Relaxed structures: Nb3S

In Nb3S, one S atom in 8 was replaced by N or Se. All runs used one cell of 32 atoms, in which the atoms and the lattice relaxed.

Nb3S (C2), relaxed in r2SCAN:
{"group": "C2", "cell": {"a": 11.43, "b": 10.34, "c": 4.874, "beta": 115.23}, "sites": [["Nb", "2a", 0, 0.3584, 0], ["Nb", "2a", 0, 0.6416, 0], ["Nb", "4c", 0.0933, 0.9066, 0.8531], ["Nb", "4c", 0.0933, 0.0933, 0.3333], ["Nb", "4c", 0.1415, 0.5001, 0.6416], ["Nb", "4c", 0.1995, 0.8005, 0.4818], ["Nb", "4c", 0.1996, 0.1995, 0.9173], ["S", "2b", 0, 0.2893, 0.5], ["S", "2b", 0, 0.7106, 0.5], ["S", "4c", 0.2106, 0.5, 0.2107]]}

Nb3S (C2), relaxed in PBEsol:
{"group": "C2", "cell": {"a": 11.326, "b": 10.243, "c": 4.832, "beta": 115.25}, "sites": [["Nb", "2a", 0, 0.3584, 0], ["Nb", "2a", 0, 0.6415, 0], ["Nb", "4c", 0.0931, 0.9068, 0.8522], ["Nb", "4c", 0.0932, 0.0932, 0.3339], ["Nb", "4c", 0.1416, 0.5001, 0.6414], ["Nb", "4c", 0.1993, 0.8007, 0.4805], ["Nb", "4c", 0.1995, 0.1994, 0.9181], ["S", "2b", 0, 0.2903, 0.5], ["S", "2b", 0, 0.7096, 0.5], ["S", "4c", 0.2098, 0.5, 0.2096]]}

Nb3S (C2), relaxed in r2SCAN+D3(BJ):
{"group": "C2", "cell": {"a": 11.362, "b": 10.281, "c": 4.851, "beta": 115.26}, "sites": [["Nb", "2a", 0, 0.3585, 0], ["Nb", "2a", 0, 0.6415, 0], ["Nb", "4c", 0.0932, 0.9067, 0.8528], ["Nb", "4c", 0.0933, 0.0933, 0.3333], ["Nb", "4c", 0.1415, 0.5001, 0.6416], ["Nb", "4c", 0.1997, 0.8004, 0.481], ["Nb", "4c", 0.1998, 0.1997, 0.9184], ["S", "2b", 0, 0.2896, 0.5], ["S", "2b", 0, 0.7102, 0.5], ["S", "4c", 0.2103, 0.5, 0.2104]]}

Nb3S (C2), relaxed in HSE06:
{"group": "C2", "cell": {"a": 11.354, "b": 10.274, "c": 4.855, "beta": 115.3}, "sites": [["Nb", "2a", 0, 0.3587, 0], ["Nb", "2a", 0, 0.6413, 0], ["Nb", "4c", 0.0936, 0.0936, 0.3347], ["Nb", "4c", 0.0936, 0.9063, 0.8522], ["Nb", "4c", 0.1413, 0.5001, 0.6416], ["Nb", "4c", 0.1995, 0.1994, 0.9175], ["Nb", "4c", 0.1997, 0.8006, 0.4818], ["S", "2b", 0, 0.2888, 0.5], ["S", "2b", 0, 0.7112, 0.5], ["S", "4c", 0.2112, 0.5001, 0.2115]]}

N substituting for S in Nb3S (C2), 1 in 8, relaxed in r2SCAN:
32
Lattice="-5.1648 -5.1427 2.3976 -5.1817 5.137 -2.4455 -0.045 0.0036 -9.6786" pbc="T T T"
Nb -4.256 4.176 -10.961
Nb -6.688 -0.005 -9.706
Nb -3.752 -0.006 -9.687
S -5.261 2.164 -9.708
Nb -3.188 3.111 -8.668
Nb -2.14 -2.043 -8.299
S -7.413 0.05 -7.3
S -3.03 0.041 -7.267
Nb -5.203 1.444 -7.296
Nb -5.269 -1.489 -7.117
Nb -6.13 -4.125 -6.109
Nb -1.03 -0.949 -6.005
Nb -7.221 3.089 -5.901
Nb -3.236 -3 -5.812
Nb -6.644 -0.002 -4.903
S -5.161 2.148 -4.859
N -5.213 -2.474 -4.849
Nb -3.731 0.01 -4.848
Nb -7.185 -3.008 -3.908
Nb -3.108 3.07 -3.816
Nb -9.391 -0.952 -3.721
Nb -4.271 -4.133 -3.61
Nb -6.137 4.18 -3.606
Nb -8.286 2.037 -3.517
Nb -5.12 -1.511 -2.61
S -7.347 -0.024 -2.461
S -2.985 0.015 -2.434
Nb -5.182 1.423 -2.432
Nb -6.131 -4.171 -1.306
S -5.163 -2.118 -0.034
Nb -7.213 -3.082 1.03
Nb -4.209 -4.174 1.263

N substituting for S in Nb3S (C2), 1 in 8, relaxed in PBEsol:
32
Lattice="-5.1154 -5.0899 2.3808 -5.1315 5.0871 -2.421 -0.0377 0.0024 -9.5986" pbc="T T T"
Nb -4.211 4.141 -10.862
Nb -6.618 -0.005 -9.619
Nb -3.712 -0.01 -9.605
S -5.195 2.131 -9.624
Nb -3.149 3.08 -8.587
Nb -2.103 -2.025 -8.237
S -7.328 0.047 -7.228
S -3.002 0.03 -7.203
Nb -5.148 1.429 -7.228
Nb -5.202 -1.473 -7.074
Nb -6.068 -4.079 -6.049
Nb -1.005 -0.938 -5.959
Nb -7.148 3.059 -5.857
Nb -3.194 -2.973 -5.775
Nb -6.571 -0.014 -4.852
N -5.157 -2.389 -4.806
Nb -3.698 -0.002 -4.808
S -5.113 2.123 -4.815
Nb -7.117 -2.985 -3.86
Nb -3.078 3.041 -3.777
Nb -9.299 -0.94 -3.683
Nb -4.224 -4.086 -3.584
Nb -6.076 4.141 -3.573
Nb -8.208 2.019 -3.485
Nb -5.079 -1.489 -2.574
S -7.269 -0.019 -2.436
S -2.966 0.007 -2.413
Nb -5.132 1.413 -2.412
Nb -6.075 -4.132 -1.287
S -5.115 -2.098 -0.025
Nb -7.148 -3.054 1.029
Nb -4.166 -4.134 1.25

N substituting for S in Nb3S (C2), 1 in 8, relaxed in r2SCAN+D3(BJ):
32
Lattice="-5.1388 -5.0961 2.3891 -5.1556 5.0923 -2.4331 -0.0413 0.0027 -9.6386" pbc="T T T"
Nb -6.656 -0.006 -9.661
S -5.224 2.141 -9.669
Nb -3.732 -0.008 -9.644
Nb -3.167 3.081 -8.631
Nb -9.372 -0.946 -8.523
Nb -2.12 -2.028 -8.269
S -7.373 0.057 -7.262
Nb -5.172 1.428 -7.265
S -3.011 0.039 -7.237
Nb -5.233 -1.472 -7.116
Nb -6.093 -4.071 -6.076
Nb -1.012 -0.936 -5.981
Nb -7.179 3.049 -5.876
Nb -3.21 -2.966 -5.797
Nb -6.595 -0.038 -4.877
N -5.186 -2.347 -4.823
Nb -3.727 -0.033 -4.829
S -5.133 2.118 -4.838
Nb -7.155 -2.983 -3.88
Nb -3.093 3.032 -3.793
Nb -9.346 -0.944 -3.705
Nb -4.247 -4.083 -3.599
Nb -6.104 4.142 -3.586
Nb -8.241 2.017 -3.501
Nb -5.099 -1.491 -2.578
S -7.307 -0.028 -2.448
S -2.973 0.005 -2.423
Nb -5.16 1.411 -2.422
Nb -6.106 -4.141 -1.296
S -5.138 -2.104 -0.029
Nb -7.185 -3.054 1.03
Nb -4.185 -4.14 1.257

N substituting for S in Nb3S (C2), 1 in 8, relaxed in HSE06:
32
Lattice="-5.1329 -5.106 2.3897 -5.1488 5.102 -2.4322 -0.0398 0.0025 -9.6383" pbc="T T T"
Nb -6.642 -0.004 -9.656
S -5.213 2.155 -9.668
Nb -3.729 -0.008 -9.645
Nb -3.156 3.088 -8.636
Nb -9.353 -0.953 -8.516
Nb -2.119 -2.035 -8.259
S -7.369 0.057 -7.258
Nb -5.165 1.433 -7.264
S -2.999 0.037 -7.238
Nb -5.228 -1.47 -7.114
Nb -6.09 -4.088 -6.078
Nb -1.018 -0.947 -5.986
Nb -7.174 3.06 -5.869
Nb -3.212 -2.976 -5.788
Nb -6.594 -0.011 -4.874
N -5.181 -2.432 -4.824
Nb -3.71 0 -4.829
S -5.127 2.134 -4.838
Nb -7.142 -2.99 -3.888
Nb -3.085 3.045 -3.801
Nb -9.327 -0.949 -3.697
Nb -4.241 -4.096 -3.596
Nb -6.098 4.147 -3.593
Nb -8.233 2.024 -3.494
Nb -5.091 -1.491 -2.582
S -7.306 -0.021 -2.443
S -2.961 0.006 -2.423
Nb -5.153 1.413 -2.423
Nb -6.095 -4.144 -1.292
S -5.131 -2.115 -0.024
Nb -7.176 -3.061 1.022
Nb -4.18 -4.146 1.255

Se substituting for S in Nb3S (C2), 1 in 8, relaxed in r2SCAN:
32
Lattice="-5.1729 -5.197 2.4544 -5.1643 5.196 -2.4383 0.0153 0.0005 -9.7843" pbc="T T T"
Nb -4.185 4.22 -11.046
Nb -7.204 3.12 -10.851
S -5.141 2.192 -9.773
Nb -0.97 0.924 -8.629
Nb -6.113 4.219 -8.506
Nb -8.218 2.034 -8.429
Nb -5.137 -1.45 -7.392
S -7.325 -0.025 -7.33
S -2.978 -0.013 -7.335
Nb -5.156 1.478 -7.329
Nb -8.247 -2.085 -6.244
Nb -2.083 2.046 -6.23
Nb -4.198 4.224 -6.155
Nb -9.342 0.924 -6.031
Se -5.156 -2.173 -4.886
Nb -6.642 0.051 -4.878
Nb -3.681 0.053 -4.881
S -5.173 2.203 -4.888
Nb -0.963 0.974 -3.712
Nb -2.075 -2.067 -3.522
Nb -5.183 -1.444 -2.378
S -7.35 0.002 -2.437
S -2.991 -0.006 -2.435
Nb -5.164 1.484 -2.44
Nb -8.282 -2.059 -1.355
Nb -2.065 2.068 -1.379
Nb -0.968 -0.97 -1.179
Nb -3.111 -3.118 -1.058
S -5.175 -2.207 0.008
Nb -6.631 0.005 0.004
Nb -3.706 0.006 0.004
Nb -4.206 -4.224 1.276

Se substituting for S in Nb3S (C2), 1 in 8, relaxed in PBEsol:
32
Lattice="-5.1254 -5.1465 2.4358 -5.1171 5.1465 -2.4183 0.0166 0.0012 -9.7057" pbc="T T T"
Nb -4.147 4.181 -10.955
Nb -7.138 3.094 -10.766
S -5.097 2.163 -9.693
Nb -0.959 0.913 -8.557
Nb -8.142 2.017 -8.361
Nb -6.056 4.182 -8.44
Nb -5.089 -1.437 -7.328
S -7.248 -0.022 -7.27
S -2.961 -0.01 -7.278
Nb -5.108 1.464 -7.27
Nb -8.173 -2.064 -6.192
Nb -2.065 2.026 -6.178
Nb -4.16 4.186 -6.102
Nb -9.256 0.914 -5.984
Se -5.109 -2.149 -4.845
Nb -6.58 0.052 -4.84
Nb -3.648 0.052 -4.84
S -5.123 2.173 -4.847
Nb -2.052 -2.045 -3.497
Nb -5.134 -1.432 -2.36
S -7.271 0.005 -2.415
S -2.973 -0.004 -2.416
Nb -5.116 1.47 -2.418
Nb -2.043 2.049 -1.365
Nb -8.206 -2.037 -1.34
Nb -6.076 -4.183 -1.241
Nb -0.958 -0.958 -1.172
Nb -3.082 -3.088 -1.053
S -5.125 -2.173 0.01
Nb -6.569 0.005 0.005
Nb -3.674 0.007 0.002
Nb -4.168 -4.184 1.263

Se substituting for S in Nb3S (C2), 1 in 8, relaxed in r2SCAN+D3(BJ):
32
Lattice="-5.143 -5.1648 2.4435 -5.1354 5.1658 -2.4253 0.0172 0.0003 -9.7371" pbc="T T T"
Nb -4.16 4.195 -10.991
Nb -7.163 3.1 -10.799
S -5.111 2.177 -9.724
Nb -0.963 0.918 -8.587
Nb -6.077 4.196 -8.464
Nb -8.173 2.027 -8.391
Nb -5.105 -1.438 -7.354
S -7.28 -0.021 -7.294
S -2.963 -0.013 -7.3
Nb -5.129 1.472 -7.293
Nb -8.195 -2.074 -6.21
Nb -2.074 2.035 -6.194
Nb -4.173 4.199 -6.124
Nb -9.288 0.92 -6.001
Se -5.129 -2.159 -4.861
Nb -6.603 0.053 -4.856
Nb -3.661 0.052 -4.857
S -5.145 2.188 -4.862
Nb -2.066 -2.054 -3.511
Nb -5.155 -1.438 -2.365
S -7.303 0.003 -2.423
S -2.977 -0.003 -2.424
Nb -5.132 1.472 -2.425
Nb -2.051 2.061 -1.369
Nb -8.234 -2.047 -1.341
Nb -6.097 -4.197 -1.249
Nb -0.963 -0.963 -1.173
Nb -9.316 0.964 -1.155
Nb -3.087 -3.097 -1.056
S -5.139 -2.191 0.011
Nb -6.59 0.008 0.006
Nb -3.686 0.006 0.003

Se substituting for S in Nb3S (C2), 1 in 8, relaxed in HSE06:
32
Lattice="-5.1402 -5.1591 2.4436 -5.1338 5.1585 -2.4314 0.0116 -0.0003 -9.7505" pbc="T T T"
Nb -4.16 4.187 -11.005
Nb -7.164 3.096 -10.813
Nb -3.674 0.005 -9.748
S -5.116 2.18 -9.741
Nb -0.972 0.921 -8.593
Nb -6.082 4.185 -8.482
Nb -8.171 2.021 -8.399
Nb -5.109 -1.44 -7.367
S -7.288 -0.024 -7.307
S -2.958 -0.014 -7.309
Nb -5.128 1.463 -7.306
Nb -8.203 -2.069 -6.228
Nb -2.073 2.033 -6.213
Nb -4.172 4.191 -6.131
Nb -9.284 0.921 -6.021
Se -5.126 -2.162 -4.871
Nb -6.601 0.046 -4.864
Nb -3.662 0.049 -4.864
S -5.14 2.189 -4.873
Nb -2.061 -2.054 -3.507
Nb -5.152 -1.432 -2.374
S -7.311 0.002 -2.432
S -2.967 -0.005 -2.428
Nb -5.134 1.47 -2.433
Nb -8.232 -2.045 -1.356
Nb -2.053 2.056 -1.376
Nb -6.101 -4.188 -1.251
Nb -0.966 -0.967 -1.18
Nb -3.093 -3.095 -1.055
S -5.144 -2.194 0.006
Nb -6.587 0.006 0
Nb -4.175 -4.189 1.265
